Relaxed surfaces of Ba6Zn7F26 (C2/m)

Miller indices refer to the conventional cell with roughly a = 19.5 Å, b = 6.0 Å, c = 12.2 Å, beta = 128.9°. A slab's termination, or an adsorbate's site, needn't be the most stable one. Unless it was free, the lattice is the bulk crystal's, which may come from another functional.

A (51-2) slab (24 Ba, 104 F and 28 Zn atoms), relaxed in r2SCAN+rVV10 with the first 64 atoms held:
156
Lattice="10.1866 0 0 -4.0818 16.473 0 0 0 29.2824" pbc="T T F"
F 2.633 11.406 12.213
Zn -1.751 9.166 12.256
F 1.706 15.232 12.261
F 4.087 7.022 12.366
F 7.09 7.658 12.36
Zn 1.909 13.256 12.43
Ba 7.355 3.564 12.724
Ba 4.272 15.886 12.783
F 0.484 4.063 12.949
F -2.316 12.505 12.851
Zn 0.702 2.051 13.034
Zn -0.055 6.111 12.978
Ba 5.265 11.628 12.999
F 0.92 0.038 13.119
Ba 2.244 8.946 13.069
Zn -2.623 14.463 13.09
F -0.362 8.069 13.217
Ba 4.236 0.537 13.345
Ba 3.237 4.688 13.286
Zn 5.6 7.318 13.639
F 0.419 12.917 13.709
F 3.422 13.553 13.702
F 5.803 5.343 13.808
Zn -0.927 11.408 13.813
F 6.679 1.183 13.943
F 4.876 9.168 13.856
F -2.28 9.942 14.03
F 9.244 1.912 14.106
F -1.374 5.659 14.328
F 6.016 14.22 14.26
F 1.334 6.377 14.555
F -1.401 14.993 14.578
F 1.772 2.355 14.727
F 0.425 10.212 14.704
F 4.479 3.073 14.955
F 3.194 10.985 15.022
F 4.048 6.821 15.177
F 6.614 7.549 15.339
F 1.304 15.263 15.253
F 4.334 16.037 15.426
F 7.489 3.39 15.475
Zn -0.049 13.797 15.47
Zn 7.692 1.414 15.644
F 5.789 11.652 15.58
F -1.395 12.289 15.574
Ba -1.13 8.195 15.938
Ba -0.131 4.044 15.997
F 3.468 0.663 16.065
Zn 2.404 6.682 16.248
F 2.185 8.694 16.163
Zn 1.647 10.742 16.192
Ba -3.22 16.259 16.213
Zn 3.161 2.621 16.304
F 2.622 4.669 16.333
Ba 3.946 13.577 16.283
F 1.34 12.7 16.431
Ba 4.938 9.319 16.499
Ba 5.938 5.168 16.558
F 6.202 1.074 16.922
F 9.205 1.711 16.916
Zn -2.885 11.949 16.852
F 7.505 9.973 17.022
Zn 0.775 16.039 17.026
F 6.578 13.799 17.07
F 5.157 5.471 8.219
F 3.463 13.633 8.53
F 4.328 9.504 8.608
F -0.295 1.871 8.68
F 8.06 5.695 8.902
F 1.074 6.787 8.869
F 0.239 10.267 8.893
F -3.392 14.133 8.915
F -0.646 14.778 8.969
F 5.493 2.784 9.142
Zn 6.492 4.45 9.088
F 2.334 2.427 9.23
Zn 0.395 8.457 9.447
Ba 2.702 11.286 9.584
F 6.326 7.997 9.68
Zn 5.053 13.897 9.697
Ba 1.691 15.418 9.652
Ba 3.83 6.961 9.755
F 4.762 15.949 9.816
Ba 1.576 0.027 9.857
Zn 8.479 1.473 9.854
Ba 0.494 4.285 9.853
Zn 5.733 9.832 9.921
F 5.435 11.853 9.898
F 8.001 3.379 10.014
Ba -1.589 12.651 10.207
Zn 3.935 2.694 10.344
Zn 7.568 6.716 10.532
F -1.18 8.176 10.523
F 1.973 8.883 10.484
F 4.078 0.683 10.569
F 3.139 4.554 10.581
F 0.957 13.03 10.645
F 6.126 5.363 10.878
F 7.027 0.97 10.997
F 7.24 10.346 11.101
F 3.576 13.719 11.089
F 4.378 9.709 11.301
F -0.415 1.766 11.394
F -1.29 5.536 11.507
F 6.206 14.191 11.513
F -1.304 14.899 11.72
F 1.437 6.371 11.762
F 2.36 2.193 12.008
F -0.397 10.638 12.029
F 4.911 2.92 12.09
F 8.381 5.813 17.192
F 0.746 6.539 17.274
F -0.579 14.567 17.253
F 1.669 2.361 17.52
F 0.328 10.306 17.562
F 4.396 3.196 17.775
F 3.005 11.014 17.769
F 3.52 6.966 17.888
F 4.833 15.496 17.981
F 5.635 11.486 18.194
F 1.971 14.859 18.181
F 6.265 7.762 18.286
F 7.166 3.369 18.404
F -1.933 12.175 18.637
F -0.033 4.179 18.701
F -0.972 8.049 18.714
F 4.285 0.556 18.759
Zn 5.724 2.016 18.75
F -2.949 16.322 18.798
Zn -0.829 6.038 18.938
Ba 0.613 12.554 19.076
F 5.292 5.353 19.268
Ba 2.612 4.447 19.429
Zn 4.813 7.259 19.428
Ba 1.53 8.705 19.426
F 3.776 13.352 19.384
Zn 3.478 15.373 19.362
Ba 9.463 1.771 19.528
F 4.449 9.256 19.467
F 6.966 0.735 19.602
Ba 7.52 9.787 19.63
Zn 4.158 11.308 19.586
Ba 6.508 13.919 19.699
Zn 2.711 0.275 19.836
F 7.8 5.948 20.14
F 0.772 6.305 20.052
Zn 6.8 4.282 20.195
F -0.33 10.428 20.313
F 2.032 1.945 20.414
F 5.232 3.037 20.381
F 2.416 11.072 20.367
F -1.215 14.938 20.39
F 3.401 6.862 20.602
F 4.883 15.702 20.674
F 5.748 11.573 20.753
F 8.135 3.262 21.064

A (112) slab (24 Ba, 104 F and 28 Zn atoms), relaxed in r2SCAN+rVV10 with the first 58 atoms held:
156
Lattice="10.0306 0 0 3.8308 16.5332 0 0 0 28.7134" pbc="T T F"
F 0.612 1.879 12.019
F 1.457 5.724 12.047
F 5.308 3.223 12.292
Zn 1.262 3.746 12.266
Zn 5.551 5.193 12.501
F 5.997 7.264 12.476
Ba 7.967 2.291 12.554
Ba 8.992 6.437 12.573
Ba 10.196 10.645 12.598
Zn 6.574 9.189 12.731
Ba 2.952 7.732 12.864
Ba 4.157 11.941 12.889
Ba 5.181 16.086 12.907
F 7.152 11.114 12.985
Zn 7.597 13.184 12.96
Zn 11.886 14.631 13.195
F 7.84 15.155 13.17
F 11.691 12.654 13.414
F 12.537 16.499 13.442
Zn 4.24 2.035 13.518
F 5.798 0.77 13.551
F 2.727 3.378 13.566
F 9.819 4.068 13.569
F 7.096 4.96 13.652
F 10.561 8.188 13.792
F 4.379 5.691 14.039
F 5.132 9.562 14.103
F 7.804 8.636 14.164
F 8.938 12.734 14.31
F 2.482 10.238 14.404
F 3.617 14.335 14.549
F 6.288 13.409 14.61
F 3.21 0.747 14.674
F 10.89 14.784 14.922
F 0.494 1.479 15.062
F 7.801 2.371 15.145
F 4.862 3.061 15.148
Zn 3.349 4.404 15.195
F 1.791 5.669 15.162
F 8.914 6.473 15.271
F 9.76 10.318 15.299
F 3.58 7.817 15.544
Zn 9.565 8.341 15.518
F 4.268 11.858 15.728
Ba 6.239 6.886 15.806
Zn 3.823 9.788 15.753
Ba 7.264 11.031 15.825
Ba 8.468 15.24 15.849
Zn 4.846 13.783 15.983
Ba 8.628 0.002 16.14
Ba 11.254 12.326 16.116
Zn 2.038 1.245 16.212
Ba 9.653 4.147 16.159
F 5.424 15.708 16.237
Zn 6.327 2.692 16.447
F 2.281 3.216 16.422
F 6.132 0.715 16.666
F 6.978 4.56 16.694
F 5.863 1.423 8.067
F 10.03 4.32 8.345
F 6.76 4.899 8.4
F 10.639 9.2 8.43
F 3.94 5.451 8.487
F 12.576 11.224 8.476
F 9.377 12.555 8.548
F 9.03 0.112 8.598
F 5.057 9.741 8.62
F 2.937 0.911 8.695
F 7.633 8.991 8.731
F 6.051 13.988 8.665
Zn 10.722 11.134 8.896
Zn 7.2 0.566 9.022
F 10.865 15.083 9.104
Ba 0.633 1.995 9.319
Ba 3.325 14.052 9.31
Zn 6.68 15.663 9.302
Zn 8.355 4.564 9.394
Ba 4.893 3.274 9.548
Ba 1.725 6.106 9.463
Ba 5.791 7.221 9.457
Ba 6.877 11.415 9.585
F 8.023 2.483 9.651
F 8.889 6.565 9.672
Zn 9.242 8.561 9.705
Zn 3.592 10.091 9.827
F 3.35 8.11 10.05
Zn 9.799 13.799 10.139
F 9.358 10.545 10.194
F 4.39 11.954 10.25
F 8.304 15.239 10.242
F 5.017 16.019 10.284
F 11.317 12.538 10.375
F 2.313 3.606 10.474
F 6.345 0.878 10.818
F 9.604 4.149 10.961
F 6.95 4.961 10.965
F 10.663 8.108 11.044
F 4.212 5.713 11.185
F 5.358 9.765 11.302
F 8.642 12.722 11.341
F 8.038 8.718 11.445
F 2.582 10.225 11.551
F 13.308 14.36 11.836
F 3.582 0.994 11.877
F 6.016 13.553 11.863
F 10.392 14.841 11.887
Zn 8.986 16.266 11.942
F 4.007 5.445 16.836
Zn 2.434 6.706 16.772
F 11.058 8.13 16.827
F 8.143 8.612 16.877
F 5.404 9.419 16.851
F 8.838 12.746 17.162
F 3.382 14.254 17.268
F 2.778 10.25 17.372
F 6.062 13.207 17.412
F 3.378 0.726 17.529
F 0.64 1.478 17.749
F 10.788 14.864 17.669
F 8.016 2.289 17.753
F 11.275 5.561 17.895
F 5.277 2.833 18.239
F 10.134 10.434 18.338
F 6.403 6.953 18.429
F 3.116 7.733 18.471
F 7.031 11.018 18.464
F 12.093 12.426 18.519
Zn 11.652 9.172 18.574
F 8.071 14.861 18.663
Zn 7.828 12.881 18.887
Zn 12.208 14.411 19.008
F 12.561 16.406 19.041
F 9.597 3.955 19.062
Ba 4.543 11.557 19.128
Ba 2.697 3.165 19.165
Ba 5.865 0.333 19.25
Zn 9.265 1.874 19.32
Ba 5.629 15.751 19.256
Ba 6.956 4.444 19.395
Zn 4.74 7.309 19.411
Ba 8.095 8.92 19.403
F 10.585 7.889 19.61
Zn 10.42 5.872 19.692
Zn 10.729 11.838 19.818
F 4.652 5.528 20.018
F 5.37 8.983 20.049
F 3.787 13.98 19.982
F 8.589 6.326 20.115
F 6.363 13.231 20.094
F 3.649 0.987 20.227
F 12.073 10.416 20.165
F 8.874 11.748 20.237
F 0.83 1.539 20.314
F 10.812 13.772 20.283
F 7.59 2.119 20.368
F 1.727 5.015 20.646

A (20-1) slab (12 Ba, 52 F and 14 Zn atoms), relaxed in r2SCAN+rVV10 with the first 47 atoms held:
78
Lattice="5.8881 0 0 2.944 9.7519 0 0 0 34.8052" pbc="T T F"
Ba 2.944 2.107 12.313
F 1.473 4.539 12.393
F 4.415 4.539 12.393
F 4.347 9.644 12.369
F 7.429 9.644 12.369
Ba 5.888 7.557 12.492
F 2.944 6.923 12.616
F 5.888 2.148 12.651
Zn 5.888 3.866 13.61
F 2.944 0.809 14.605
F 5.888 5.584 14.57
Ba 5.888 0.175 14.728
F 1.473 3.193 14.828
F 4.415 3.193 14.828
Ba 2.944 5.625 14.908
F 4.485 7.84 14.852
F 7.291 7.84 14.852
Zn 2.944 2.187 15.971
Zn 5.888 7.205 16.117
F 1.362 1.388 16.892
F 4.526 1.388 16.892
F 4.523 6.037 16.993
F 7.253 6.037 16.993
F 2.944 3.803 17.071
F 2.944 8.726 17.292
F 5.888 8.762 17.361
Ba 5.888 3.699 17.513
Zn 4.37 9.708 18.306
Zn 7.406 9.708 18.306
Ba 2.944 5.966 19.1
F 2.944 0.904 19.252
F 5.888 0.939 19.321
F 5.888 5.862 19.542
F 1.579 3.628 19.619
F 4.309 3.628 19.619
F 4.306 8.277 19.721
F 7.47 8.277 19.721
Zn 2.944 2.46 20.496
Zn 5.888 7.479 20.641
Ba 5.888 4.04 21.705
F 1.541 1.825 21.761
F 4.347 1.825 21.761
F 4.417 6.472 21.785
F 7.359 6.472 21.785
Ba 2.944 9.49 21.884
F 2.944 4.081 22.043
F 5.888 8.856 22.007
F 2.944 7.25 7.763
F 5.888 6.741 7.943
Zn 4.438 7.682 8.881
Zn 7.338 7.682 8.881
F 5.888 8.742 9.664
F 2.944 8.74 9.822
Ba 5.888 3.943 9.914
F 2.944 4.065 10.085
F 1.319 1.784 10.291
F 4.569 1.784 10.291
F 4.547 6.351 10.36
F 7.229 6.351 10.36
Zn 5.888 0.544 11.078
Zn 2.944 5.567 11.262
Zn 2.944 5.801 22.966
F 2.944 7.565 23.877
F 5.888 2.744 23.954
Ba 2.944 2.185 24.152
F 4.379 5.161 24.233
F 7.397 5.161 24.233
F 1.411 0.074 24.394
F 4.477 0.074 24.394
Ba 5.888 7.519 24.394
Zn 2.944 8.976 25.448
Zn 5.888 3.933 25.487
F 1.643 3.266 26.238
F 4.245 3.266 26.238
F 4.25 7.88 26.362
F 7.527 7.88 26.362
F 5.888 5.594 26.484
Ba 2.944 5.542 26.584

A (100) slab (12 Ba, 52 F and 14 Zn atoms), relaxed in r2SCAN+rVV10 with the first 36 atoms held:
78
Lattice="5.8881 0 0 0 12.2206 0 0 0 31.6345" pbc="T T F"
F 1.362 8.372 12.265
F 4.526 8.372 12.265
Zn 2.944 9.59 12.29
F 1.473 11.113 12.332
F 4.415 11.113 12.332
F 2.944 6.248 13.402
F 0 6.217 13.474
F 2.944 2.979 13.783
F 0 0.62 14.004
Ba 0 3.479 14.192
F 2.944 9.779 14.236
Ba 2.944 0.386 14.251
Ba 0 9.372 14.439
Zn 2.944 6.288 15.395
F 1.541 4.909 15.716
F 4.347 4.909 15.716
F 1.579 7.709 15.732
F 4.309 7.709 15.732
F 1.403 1.847 15.919
F 4.485 1.847 15.919
F 1.365 11.268 15.903
F 4.523 11.268 15.903
Zn 0 0.468 16.24
Ba 2.944 9.604 17.196
Ba 2.944 3.277 17.443
Ba 0 6.369 17.383
F 0 9.197 17.399
F 2.944 6.136 17.63
F 0 3.777 17.852
F 0 0.508 18.232
F 2.944 0.538 18.16
F 1.471 7.863 19.303
F 4.417 7.863 19.303
Zn 0 9.387 19.345
F 1.582 10.604 19.37
F 4.306 10.604 19.37
Zn 0 12.174 8.046
F 1.293 1.402 8.225
F 4.595 1.402 8.225
F 1.338 10.791 8.243
F 4.55 10.791 8.243
Ba 2.944 0.098 9.728
Ba 0 3.084 9.803
F 2.944 2.99 9.939
Ba 0 9.291 10.016
F 0 12.078 10.186
F 2.944 9.73 10.361
F 0 6.595 10.601
F 2.944 6.471 10.772
F 1.445 1.627 11.762
F 4.443 1.627 11.762
Zn 2.944 3.176 11.858
F 1.321 4.339 11.861
F 4.567 4.339 11.861
Zn 1.443 6.359 12.028
Zn 4.445 6.359 12.028
Zn 0 0.244 12.104
Zn 2.944 6.511 19.531
Zn 1.501 0.397 19.607
Zn 4.387 0.397 19.607
F 1.623 2.417 19.773
F 4.265 2.417 19.773
Zn 0 3.579 19.777
F 1.499 5.128 19.872
F 4.389 5.128 19.872
F 0 0.285 20.862
F 2.944 0.16 21.033
F 0 9.246 21.273
F 2.944 6.898 21.449
Ba 2.944 9.685 21.618
F 0 3.766 21.695
Ba 2.944 3.671 21.831
Ba 0 6.658 21.906
F 1.651 5.353 23.41
F 4.237 5.353 23.41
F 1.606 8.185 23.391
F 4.282 8.185 23.391
Zn 2.944 6.802 23.588

A (010) slab (24 Ba, 104 F and 28 Zn atoms), relaxed in r2SCAN+rVV10 with the first 60 atoms held:
156
Lattice="12.2206 0 0 0.2581 14.9893 0 0 0 27.7962" pbc="T T F"
Zn 0 0 12.426
F 5.959 1.404 12.426
F 0.362 1.934 12.426
Ba 3.221 2.122 12.426
Ba 9.114 2.369 12.426
Zn 0.21 4.17 12.426
Ba 6.111 5.313 12.426
F 8.939 5.329 12.426
F 3.519 5.782 12.426
F 0.25 6.162 12.426
Zn 9.128 7.275 12.426
Zn 3.35 7.714 12.426
F 12.229 8.827 12.426
F 8.96 9.207 12.426
F 3.539 9.661 12.426
Ba 6.368 9.676 12.426
Zn 12.269 10.819 12.426
Ba 3.364 12.62 12.426
Ba 9.258 12.868 12.426
F 12.117 13.055 12.426
F 6.519 13.585 12.426
F 8.114 0.195 13.788
F 1.589 3.849 13.829
F 11.009 3.833 13.791
F 10.89 11.141 13.829
F 1.469 11.157 13.791
F 4.365 14.794 13.788
Zn 6.11 0 13.852
F 10.855 0.262 13.899
F 7.605 7.233 13.897
Zn 0.129 7.495 13.944
F 4.873 7.756 13.897
F 1.624 14.728 13.899
F 4.651 3.646 13.967
F 7.451 3.662 14.005
F 10.346 7.3 14.008
F 2.132 7.69 14.008
F 5.028 11.327 14.005
F 7.828 11.343 13.967
Zn 9.332 0.22 15.37
F 5.99 1.332 15.37
F 2.72 1.713 15.37
Ba 0.128 2.182 15.37
F 9.521 2.166 15.37
Zn 6.03 3.325 15.37
Ba 9.346 5.126 15.37
Ba 3.018 5.373 15.37
F 5.877 5.56 15.37
F 0.28 6.09 15.37
Zn 6.239 7.495 15.37
F 12.199 8.899 15.37
F 6.601 9.429 15.37
Ba 9.46 9.616 15.37
Ba 3.133 9.863 15.37
Zn 6.449 11.665 15.37
F 2.958 12.823 15.37
Ba 12.35 12.808 15.37
F 9.758 13.277 15.37
F 6.489 13.657 15.37
Zn 3.147 14.769 15.37
F 7.898 0.215 7.587
F 4.581 14.775 7.587
Zn 6.11 0 8
F 7.401 3.633 8.194
F 5.078 11.356 8.194
F 4.206 3.618 8.37
F 8.273 11.372 8.37
F 1.497 0.162 8.457
F 8.018 7.344 8.52
F 4.461 7.646 8.52
F 10.982 14.827 8.457
Zn 9.077 0.584 9.063
Zn 3.401 14.405 9.063
Zn 5.882 3.427 9.321
Zn 6.597 11.562 9.321
F 5.993 1.347 9.444
F 9.715 2.35 9.381
Zn 6.239 7.495 9.363
F 2.764 12.639 9.381
F 6.486 13.643 9.444
F 0.561 5.991 9.495
F 11.917 8.998 9.495
Ba 0.058 1.991 9.623
Ba 8.959 5.096 9.57
Ba 3.52 9.893 9.57
Ba 12.421 12.999 9.623
Ba 3.145 5.526 9.682
F 6.017 5.551 9.697
F 6.462 9.438 9.697
Ba 9.334 9.463 9.682
F 8.157 0.135 10.737
Zn 0.129 7.495 10.656
F 4.322 14.854 10.737
F 10.331 7.161 10.793
F 2.148 7.828 10.793
F 7.4 3.523 10.911
F 1.628 3.645 10.919
F 10.85 11.344 10.919
F 5.078 11.466 10.911
Zn 6.11 0 10.983
F 10.81 0.227 11.036
F 4.649 3.612 10.96
F 11.037 3.822 11.049
F 1.442 11.167 11.049
F 7.83 11.378 10.96
F 1.669 14.762 11.036
F 7.562 7.296 11.109
F 4.917 7.694 11.109
F 10.898 0.199 16.687
F 7.423 3.672 16.747
F 5.056 11.317 16.747
F 1.581 14.79 16.687
F 1.59 3.883 16.836
F 7.65 7.267 16.76
Zn 0.129 7.495 16.814
F 4.829 7.722 16.76
F 10.889 11.106 16.836
F 4.611 3.849 16.877
F 11.06 3.972 16.885
F 1.419 11.018 16.885
F 7.868 11.14 16.877
F 8.129 0.333 17.003
F 4.349 14.656 17.003
Zn 6.11 0 17.14
F 10.303 7.36 17.059
F 2.176 7.63 17.059
F 0.223 1.943 18.099
Ba 3.094 1.968 18.114
Ba 9.385 13.021 18.114
F 12.256 13.046 18.099
Ba 9.501 2.399 18.227
Ba 6.181 5.504 18.173
Ba 6.297 9.485 18.173
Ba 2.978 12.59 18.227
F 5.678 1.504 18.301
F 6.801 13.486 18.301
Zn 0 0 18.434
F 8.745 5.144 18.415
F 0.246 6.148 18.352
F 12.233 8.841 18.352
F 3.734 9.845 18.415
Zn 0.358 4.067 18.475
Zn 12.121 10.922 18.475
Zn 9.383 6.91 18.733
Zn 3.096 8.079 18.733
F 10.442 0.151 19.276
F 4.743 7.332 19.339
F 7.736 7.657 19.339
F 2.037 14.838 19.276
F 2.033 3.877 19.426
F 10.445 11.112 19.426
F 11.059 3.862 19.602
F 1.42 11.128 19.602
Zn 0.129 7.495 19.796
F 10.562 7.28 20.209
F 1.916 7.709 20.209

A (112) slab (24 Ba, 104 F and 28 Zn atoms), relaxed in r2SCAN+rVV10 with the first 66 atoms held:
156
Lattice="10.0306 0 0 3.8308 16.5332 0 0 0 29.192" pbc="T T F"
F 6.053 13.417 12.049
F 3.52 1.074 12.149
F 10.421 15 12.135
Zn 8.908 16.343 12.183
F 0.612 1.879 12.259
F 1.457 5.724 12.287
F 5.308 3.223 12.531
Zn 1.262 3.746 12.506
Zn 5.551 5.193 12.741
F 5.997 7.264 12.716
Ba 7.967 2.291 12.794
Ba 8.992 6.437 12.812
Ba 10.196 10.645 12.837
Zn 6.574 9.189 12.97
Ba 2.952 7.732 13.103
Ba 4.157 11.941 13.128
Ba 5.181 16.086 13.146
F 7.152 11.114 13.225
Zn 7.597 13.184 13.199
Zn 11.886 14.631 13.435
F 7.84 15.155 13.409
F 11.691 12.654 13.653
F 12.537 16.499 13.682
F 5.798 0.77 13.791
Zn 4.24 2.035 13.758
F 2.727 3.378 13.805
F 9.819 4.068 13.808
F 7.096 4.96 13.891
F 10.561 8.188 14.031
F 4.379 5.691 14.278
F 5.132 9.562 14.343
F 7.804 8.636 14.404
F 8.938 12.734 14.549
F 2.482 10.238 14.643
F 6.288 13.409 14.849
F 3.617 14.335 14.788
F 3.21 0.747 14.914
F 10.89 14.784 15.161
F 0.494 1.479 15.301
F 7.801 2.371 15.384
F 4.862 3.061 15.387
Zn 3.349 4.404 15.434
F 1.791 5.669 15.401
F 8.914 6.473 15.51
F 9.76 10.318 15.539
F 3.58 7.817 15.783
Zn 9.565 8.341 15.757
Ba 6.239 6.886 16.046
Zn 3.823 9.788 15.993
F 4.268 11.858 15.967
Ba 7.264 11.031 16.064
Ba 8.468 15.24 16.089
Zn 4.846 13.783 16.222
Ba 8.628 0.002 16.38
Ba 9.653 4.147 16.398
Ba 11.254 12.326 16.355
Zn 2.038 1.245 16.451
F 5.424 15.708 16.476
Zn 6.327 2.692 16.686
F 2.281 3.216 16.661
F 6.132 0.715 16.905
F 6.978 4.56 16.933
F 4.07 5.364 17.043
Zn 2.512 6.629 17.009
F 11.03 7.972 17.057
F 5.368 9.554 17.143
F 5.056 16.14 8.131
F 2.603 3.682 8.329
F 10.662 7.871 8.533
F 9.772 4.222 8.574
F 12.366 10.781 8.638
F 4.595 5.678 8.75
F 9.358 12.792 8.831
F 5.12 9.815 8.921
F 3.586 0.948 9.015
F 7.786 9.092 8.953
F 6.343 13.833 8.997
F 7.373 2.565 9.12
F 10.899 15.39 9.144
Zn 10.804 11.579 9.159
Zn 6.742 15.703 9.209
Ba 1.025 1.96 9.338
Ba 2.009 5.976 9.467
Zn 7.3 0.685 9.561
Ba 3.691 14.397 9.596
Zn 8.335 4.515 9.715
Ba 4.656 3.285 9.805
Zn 9.387 8.44 9.818
Ba 5.895 7.489 9.879
Ba 6.944 11.453 9.945
F 8.523 6.504 10.024
Zn 3.578 10.109 10.07
F 9.691 10.469 10.225
F 9.036 0.463 10.277
F 3.376 8.14 10.364
F 4.298 12 10.376
F 11.498 12.957 10.393
Zn 9.838 14.048 10.382
F 8.351 15.32 10.469
F 5.443 16.029 10.672
F 6.752 4.763 10.821
F 2.333 3.576 10.897
F 6.138 1.101 11.029
F 9.406 3.998 11.258
F 10.585 8.094 11.35
F 4.219 5.714 11.449
F 8.006 8.869 11.634
F 5.305 9.807 11.592
F 8.817 12.736 11.609
F 2.532 10.318 11.772
F 3.333 14.358 12.123
F 8.087 8.614 17.069
F 8.888 12.654 17.42
F 2.603 10.236 17.583
F 6.116 13.164 17.6
F 3.414 14.103 17.558
F 3.371 0.724 17.743
F 10.866 14.878 17.842
F 8.214 2.441 17.934
F 1.452 5.338 18.163
F 5.257 2.863 18.295
F 0.837 1.675 18.371
F 5.977 6.942 18.52
F 3.069 7.652 18.723
Zn 11.612 8.924 18.81
F 9.952 10.014 18.799
F 7.123 10.972 18.816
F 8.045 14.832 18.828
F 8.584 5.975 18.915
F 11.76 12.503 18.967
Zn 7.842 12.863 19.122
Ba 4.476 11.519 19.247
F 12.928 16.467 19.168
Ba 5.525 15.483 19.313
Ba 2.933 3.153 19.387
Zn 12.063 14.532 19.374
Zn 9.285 1.924 19.477
Zn 10.32 5.753 19.631
Ba 7.729 8.575 19.596
Ba 5.58 0.463 19.725
Ba 6.564 4.479 19.854
Zn 4.678 7.268 19.983
F 10.551 7.582 20.048
Zn 10.647 11.392 20.033
F 10.247 3.873 20.072
F 4.003 5.49 20.177
F 5.077 9.138 20.195
F 3.634 13.879 20.239
F 6.3 13.157 20.271
F 2.995 0.761 20.442
F 12.093 10.179 20.361
F 7.848 2.217 20.618
F 9.084 12.191 20.554
F 10.789 15.1 20.659
F 4.987 2.756 20.863
F 6.364 6.832 21.061

A (20-1) slab (12 Ba, 52 F and 14 Zn atoms), relaxed in r2SCAN+rVV10 with the first 43 atoms held:
78
Lattice="5.8881 0 0 2.944 9.7519 0 0 0 34.5483" pbc="T T F"
F 5.888 1.87 12.32
F 5.888 6.793 12.541
F 2.944 6.829 12.61
Ba 2.944 1.766 12.762
Zn 4.462 7.775 13.555
Zn 7.314 7.775 13.555
Ba 5.888 4.033 14.348
F 2.944 8.722 14.5
F 5.888 8.758 14.57
F 2.944 3.929 14.791
F 1.365 1.695 14.868
F 4.523 1.695 14.868
F 4.526 6.344 14.97
F 7.25 6.344 14.97
Zn 5.888 0.527 15.745
Zn 2.944 5.546 15.89
Ba 2.944 2.107 16.954
F 1.473 4.539 17.034
F 4.415 4.539 17.034
F 4.347 9.644 17.01
F 7.429 9.644 17.01
Ba 5.888 7.557 17.133
F 5.888 2.148 17.292
F 2.944 6.923 17.256
Zn 5.888 3.866 18.251
F 2.944 0.809 19.246
F 5.888 5.584 19.211
Ba 5.888 0.175 19.369
F 1.473 3.193 19.468
F 4.415 3.193 19.468
Ba 2.944 5.625 19.548
F 4.485 7.84 19.493
F 7.291 7.84 19.493
Zn 2.944 2.187 20.612
Zn 5.888 7.205 20.758
F 1.362 1.388 21.532
F 4.526 1.388 21.532
F 4.523 6.037 21.634
F 7.253 6.037 21.634
F 2.944 3.803 21.712
F 2.944 8.726 21.933
F 5.888 8.762 22.002
Ba 5.888 3.699 22.154
F 5.888 9.74 8.076
Zn 2.944 1.61 8.899
F 2.944 3.446 9.039
F 2.944 8.56 9.932
F 4.429 5.839 10.077
F 7.347 5.839 10.077
Ba 5.888 7.99 10.057
F 1.492 1.388 10.21
F 4.396 1.388 10.21
Ba 5.888 3.688 10.172
Zn 5.888 0.251 11.163
Zn 2.944 5.372 11.247
F 1.623 4.104 12.145
F 4.265 4.104 12.145
F 4.533 9.21 12.151
F 7.243 9.21 12.151
Zn 4.378 9.691 22.925
Zn 7.398 9.691 22.925
Ba 2.944 6.007 23.806
F 2.944 0.911 23.879
F 5.888 0.947 23.957
F 5.888 5.831 24.098
F 1.634 3.613 24.356
F 4.254 3.613 24.356
F 4.335 8.312 24.369
F 7.441 8.312 24.369
Zn 2.944 2.333 25.215
Zn 5.888 7.403 25.441
Ba 5.888 4.194 26.244
F 4.386 6.333 26.26
F 7.39 6.333 26.26
Ba 2.944 9.494 26.314
F 1.482 1.968 26.476
F 4.406 1.968 26.476
F 5.888 8.953 26.608

A (100) slab (12 Ba, 52 F and 14 Zn atoms), relaxed in r2SCAN+rVV10 with the first 30 atoms held:
78
Lattice="5.8881 0 0 0 12.2206 0 0 0 30.96" pbc="T T F"
F 1.471 4.873 11.994
F 4.417 4.873 11.994
F 0 0.009 13.065
F 2.944 12.199 13.137
F 0 8.96 13.445
F 2.944 6.601 13.667
F 0 3.539 13.899
Ba 0 6.368 13.914
Ba 2.944 9.46 13.854
Ba 2.944 3.133 14.101
Zn 0 0.048 15.057
F 1.365 1.469 15.395
F 4.523 1.469 15.395
F 1.403 10.89 15.379
F 4.485 10.89 15.379
F 1.579 5.028 15.565
F 4.309 5.028 15.565
F 1.541 7.828 15.581
F 4.347 7.828 15.581
Zn 2.944 6.449 15.903
Ba 0 3.364 16.859
Ba 2.944 0.13 17.046
F 2.944 2.958 17.061
Ba 0 9.258 17.106
F 0 12.117 17.293
F 2.944 9.758 17.515
F 0 6.519 17.823
F 2.944 6.489 17.895
F 1.473 1.624 18.966
F 4.415 1.624 18.966
F 4.717 11.312 8.046
F 1.428 1.268 8.129
F 4.435 2.171 8.061
F 3.916 7.75 8.3
Zn 5.563 0.714 8.389
Ba 3.058 9.837 9.226
Ba 5.577 6.36 9.47
Ba 2.683 2.912 9.63
F 0.365 8.949 9.576
F 2.956 5.567 9.782
F 0.087 3.757 9.949
F 2.954 0.248 10.351
F 5.881 0.331 10.401
F 4.318 7.658 11.406
F 1.308 7.452 11.534
Zn 0.061 9.114 11.507
F 4.4 10.376 11.489
F 1.643 10.35 11.571
Zn 1.499 0.125 11.748
Zn 2.896 6.217 11.667
Zn 4.388 0.167 11.76
F 4.295 2.178 11.848
F 1.513 2.128 11.937
Zn 5.864 3.437 11.91
Zn 2.92 3.06 19.05
F 4.457 4.37 19.023
F 1.351 4.32 19.112
Zn 1.444 6.33 19.2
Zn 4.443 6.372 19.212
Zn 5.84 0.281 19.293
F 4.587 8.368 19.389
F 4.252 11.266 19.427
F 1.456 8.342 19.471
Zn 3.005 9.604 19.453
F 1.374 11.06 19.554
F 0.01 6.249 20.609
F 2.937 6.167 20.559
F 3.031 2.741 21.011
F 0.012 0.931 21.178
Ba 5.627 3.586 21.33
F 3.309 9.769 21.384
Ba 2.633 0.137 21.49
Ba 0.114 8.881 21.734
Zn 2.619 5.783 22.571
F 0.972 10.968 22.66
F 4.372 5.229 22.831
F 1.491 4.326 22.899
F 1.772 7.406 22.914
